Relaxed surfaces of CdZn3Sn4N8 (P-4)

Miller indices refer to the conventional cell with roughly a = 4.8 Å, c = 9.6 Å. A slab's termination, or an adsorbate's site, needn't be the most stable one. Unless it was free, the lattice is the bulk crystal's, which may come from another functional.

A (110) slab (4 Cd, 32 N, 16 Sn and 12 Zn atoms), relaxed in r2SCAN+rVV10 with the first 32 atoms held:
64
Lattice="6.7953 0 0 0 9.6132 0 0 0 26.3826" pbc="T T F"
Cd 0 0 10.601
Sn 3.398 0 10.601
N 1.699 3.632 10.609
N 5.096 3.632 10.593
Sn 0 4.807 10.601
Zn 3.398 4.807 10.601
N 1.797 8.31 10.588
N 4.999 8.31 10.613
N 3.385 1.304 12.201
Zn 1.699 2.465 12.299
Sn 5.096 2.456 12.299
N 3.406 5.981 12.299
N 6.787 5.981 12.3
Zn 5.096 7.148 12.299
Sn 1.699 7.157 12.299
N 0.013 1.304 12.397
Sn 0 0 13.998
Cd 3.398 0 13.998
N 1.698 3.632 13.99
N 5.097 3.632 14.006
Zn 0 4.807 13.998
Sn 3.398 4.807 13.998
N 1.601 8.31 14.011
N 5.194 8.31 13.985
N 6.782 1.304 15.599
Sn 1.699 2.456 15.697
Zn 5.096 2.465 15.697
N 0.008 5.981 15.697
N 3.39 5.981 15.697
Zn 1.699 7.148 15.697
Sn 5.096 7.157 15.697
N 3.411 1.304 15.795
N 1.68 8.237 7.124
N 5.159 3.618 7.163
N 1.7 3.667 7.239
N 5.197 8.317 7.203
Cd 3.399 9.464 7.228
Sn 3.468 4.607 7.376
Sn 0.092 9.364 7.372
Zn 6.787 4.573 7.46
N 6.773 1.315 8.725
Zn 5.089 2.448 8.833
Zn 1.705 7.153 8.838
Sn 1.711 2.433 8.894
N 0.016 6.007 8.914
N 3.376 6.008 8.891
Sn 5.091 7.154 8.89
N 3.421 1.287 8.96
Sn 3.401 0.007 17.429
N 1.708 3.638 17.403
N 5.069 3.657 17.398
Zn 3.392 4.79 17.428
Sn 6.793 4.788 17.402
N 5.014 8.342 17.406
N 1.773 8.362 17.402
Cd 6.789 0.051 17.564
Zn 5.067 6.904 18.837
Zn 1.685 2.245 18.887
Sn 1.809 6.933 18.897
Sn 5.107 2.286 18.956
N 0.004 6.058 19.028
N 3.367 1.272 19.068
N 3.472 5.903 19.14
N 0.036 1.425 19.374

A (102) slab (4 Cd, 32 N, 16 Sn and 12 Zn atoms), relaxed in r2SCAN+rVV10 with the first 32 atoms held:
64
Lattice="4.805 0 0 0 13.5928 0 0 0 26.4321" pbc="T T F"
N 3.544 1.575 10.615
Cd 0 3.402 10.632
N 3.598 8.522 10.647
Sn 0 10.198 10.632
N 3.609 11.882 10.609
Zn 0 13.552 10.588
N 3.525 5.215 10.662
Sn 0 6.837 10.67
N 1.261 13.58 12.204
Sn 2.403 1.703 12.331
Zn 2.403 8.499 12.331
N 1.196 10.175 12.316
Sn 2.403 11.86 12.294
N 1.28 3.432 12.446
Zn 2.403 5.145 12.375
N 1.207 6.816 12.354
Cd 0 0.004 14.03
N 3.598 5.125 14.045
Sn 0 6.801 14.03
N 3.609 8.485 14.007
Zn 0 10.155 13.986
N 3.544 11.771 14.014
N 3.525 1.818 14.06
Sn 0 3.44 14.068
N 1.261 10.183 15.602
Zn 2.403 5.102 15.729
N 1.196 6.778 15.714
Sn 2.403 8.463 15.692
Sn 2.403 11.899 15.729
N 1.28 0.035 15.844
Zn 2.403 1.748 15.773
N 1.207 3.418 15.752
N 3.574 4.976 7.195
Cd 4.581 6.834 7.221
N 3.384 8.615 7.15
N 3.583 11.891 7.226
N 3.694 1.689 7.27
Sn 4.581 10.137 7.414
Sn 4.651 13.551 7.446
Zn 4.594 3.422 7.487
N 1.286 3.401 8.803
Sn 2.426 5.152 8.849
Sn 2.403 1.702 8.887
Zn 2.392 8.506 8.931
N 1.213 10.216 8.923
Zn 2.381 11.864 8.949
N 1.266 13.55 8.909
N 1.241 6.852 8.996
N 3.616 1.717 17.444
Sn 4.801 3.374 17.442
N 3.66 5.111 17.415
Zn 4.795 6.782 17.373
N 3.563 8.353 17.425
Sn 0.013 0.01 17.546
N 3.546 11.971 17.459
Cd 0.036 10.201 17.562
Zn 2.179 1.644 18.852
Sn 2.227 5.126 18.877
Sn 2.231 8.533 19.005
Zn 2.147 11.944 18.976
N 1.272 3.386 19.076
N 1.164 6.801 19.124
N 1.242 0.022 19.156
N 1.376 10.242 19.409

A (112) slab (4 Cd, 32 N, 16 Sn and 12 Zn atoms), relaxed in r2SCAN+rVV10 with the first 32 atoms held:
64
Lattice="6.7953 0 0 0 11.7724 0 0 0 23.5022" pbc="T T F"
N 1.797 2.87 9.964
N 4.999 2.856 9.986
N 6.782 6.029 10.013
N 1.698 8.859 10.043
N 3.406 11.754 10.018
N 6.787 11.753 10.019
N 5.097 8.85 10.056
N 3.411 5.916 10.173
Sn 1.699 0.941 10.697
Zn 5.096 0.934 10.692
Cd 0 3.928 10.727
Sn 3.398 3.928 10.727
Zn 0 9.814 10.727
Sn 3.398 9.814 10.727
Sn 1.699 6.914 10.758
Zn 5.096 6.921 10.763
N 5.194 0.909 12.739
N 1.601 0.894 12.76
N 3.385 4.068 12.787
N 1.699 6.889 12.83
N 5.096 6.898 12.817
N 0.008 9.793 12.792
N 3.39 9.792 12.793
N 0.013 3.955 12.947
Sn 0 1.966 13.502
Cd 3.398 1.966 13.502
Zn 1.699 4.96 13.538
Sn 5.096 4.953 13.533
Sn 0 7.853 13.502
Zn 3.398 7.853 13.502
Zn 1.699 10.745 13.466
Sn 5.096 10.752 13.471
N 5.169 4.869 7.31
N 0.049 1.974 7.386
N 0.041 7.924 7.41
N 5.071 10.868 7.404
N 3.354 1.932 7.545
N 1.616 4.792 7.508
N 3.34 8.048 7.509
N 1.768 10.813 7.622
Zn 1.703 2.907 7.837
Cd 3.374 5.946 7.769
Sn 0.004 0.018 7.888
Zn 3.415 0.015 7.898
Sn 5.121 2.924 7.852
Sn 6.783 5.94 7.894
Zn 1.671 8.899 7.935
Sn 5.127 8.905 7.917
N 1.814 10.628 15.534
N 6.741 2.074 15.584
N 1.69 4.855 15.626
N 3.313 7.802 15.581
N 6.751 7.806 15.591
N 5.005 10.671 15.566
N 5.071 4.885 15.651
N 3.298 1.936 15.811
Zn 4.989 2.89 15.931
Zn 0.023 5.853 15.898
Zn 5.015 8.706 15.858
Cd 0.047 11.732 16.102
Sn 3.35 5.882 16.299
Sn 3.376 11.702 16.388
Sn 1.628 8.768 16.636
Sn 1.562 2.955 16.731

A (112) slab (4 Cd, 32 N, 16 Sn and 12 Zn atoms), relaxed in r2SCAN+rVV10 with the first 32 atoms held:
64
Lattice="6.7953 0 0 0 11.7724 0 0 0 23.5022" pbc="T T F"
N 1.797 2.87 9.964
N 4.999 2.856 9.986
N 6.782 6.029 10.013
N 1.698 8.859 10.043
N 3.406 11.754 10.018
N 6.787 11.753 10.019
N 5.097 8.85 10.056
N 3.411 5.916 10.173
Sn 1.699 0.941 10.697
Zn 5.096 0.934 10.692
Cd 0 3.928 10.727
Sn 3.398 3.928 10.727
Zn 0 9.814 10.727
Sn 3.398 9.814 10.727
Sn 1.699 6.914 10.758
Zn 5.096 6.921 10.763
N 5.194 0.909 12.739
N 1.601 0.894 12.76
N 3.385 4.068 12.787
N 1.699 6.889 12.83
N 5.096 6.898 12.817
N 0.008 9.793 12.792
N 3.39 9.792 12.793
N 0.013 3.955 12.947
Sn 0 1.966 13.502
Cd 3.398 1.966 13.502
Zn 1.699 4.96 13.538
Sn 5.096 4.953 13.533
Sn 0 7.853 13.502
Zn 3.398 7.853 13.502
Zn 1.699 10.745 13.466
Sn 5.096 10.752 13.471
N 5.166 4.856 7.306
N 0.045 1.964 7.393
N 0.036 7.913 7.423
N 5.072 10.859 7.405
N 3.351 1.923 7.538
N 1.61 4.781 7.517
N 3.34 8.035 7.508
N 1.766 10.804 7.61
Zn 1.704 2.898 7.835
Cd 3.371 5.936 7.765
Sn 0.005 0.008 7.889
Zn 3.412 0.008 7.885
Sn 5.115 2.915 7.855
Sn 6.777 5.929 7.894
Zn 1.671 8.892 7.922
Sn 5.121 8.899 7.92
N 6.737 2.069 15.589
N 1.725 4.858 15.62
N 5.08 4.917 15.625
N 3.276 7.772 15.571
N 6.751 7.818 15.595
N 1.737 10.634 15.556
N 4.983 10.641 15.604
N 3.328 1.985 15.895
Zn 5.024 2.974 15.941
Zn 0.048 5.839 15.88
Zn 4.981 8.623 15.867
Sn 3.325 11.754 16.041
Cd 6.785 11.757 16.145
Sn 3.377 5.872 16.512
Sn 1.645 8.719 16.644
Sn 1.519 3.03 16.743

A (111) slab (4 Cd, 32 N, 16 Sn and 12 Zn atoms), relaxed in r2SCAN+rVV10 with the first 24 atoms held:
64
Lattice="6.7953 0 0 3.3977 10.1959 0 0 0 26.8517" pbc="T T F"
N 4.999 5.566 11.231
N 8.592 5.574 11.207
Sn 3.398 6.799 11.653
Cd 6.795 6.799 11.653
N 3.406 2.809 12.044
N 6.787 2.809 12.045
Sn 1.699 3.917 12.436
Zn 5.096 3.909 12.433
N 1.698 0.03 12.856
N 5.097 0.025 12.871
Sn 3.398 1.135 13.255
Zn 6.795 1.135 13.255
N 3.385 7.495 13.597
N 6.808 7.43 13.782
Sn 5.096 8.549 14.073
Zn 8.494 8.557 14.076
N 1.601 4.434 14.434
N 5.194 4.442 14.41
Cd 3.398 5.667 14.857
Sn 6.795 5.667 14.857
N 3.39 1.676 15.248
N 6.803 1.677 15.248
Zn 1.699 2.777 15.637
Sn 5.096 2.785 15.64
N 3.363 10.021 7.143
N 6.835 9.717 7.372
Sn 1.711 0.432 7.816
Zn 5.095 0.372 7.842
N 5.172 6.782 8.086
Cd 3.393 7.991 8.078
N 8.458 6.782 8.306
Sn 6.798 7.917 8.435
N 6.814 4.003 8.922
N 3.347 3.994 9.072
Zn 1.695 5.044 9.133
Sn 5.09 5.066 9.155
N 1.72 1.203 9.73
N 5.087 1.183 9.691
Zn 3.414 2.312 10.035
Sn 6.789 2.322 10.02
N 6.764 8.655 10.428
N 3.411 8.551 10.53
Zn 5.082 9.663 10.872
Sn 8.498 9.659 10.868
N 5.102 9.061 16.089
N 8.502 9.101 16.056
Zn 3.37 0.007 16.442
Sn 0.033 0.012 16.466
N 6.765 6.328 16.835
N 3.404 6.244 17.032
Sn 8.486 7.399 17.249
Zn 5.07 7.373 17.312
N 1.784 3.255 17.663
N 4.99 3.288 17.691
Cd 6.807 4.464 17.974
Sn 3.357 4.494 18.137
N 3.286 0.571 18.493
N 6.755 0.568 18.474
Zn 5.009 1.452 18.502
Sn 1.61 1.751 19.246
N 8.445 7.971 19.23
N 4.978 7.87 19.289
Zn 3.366 8.911 19.3
Sn 6.66 8.905 19.361
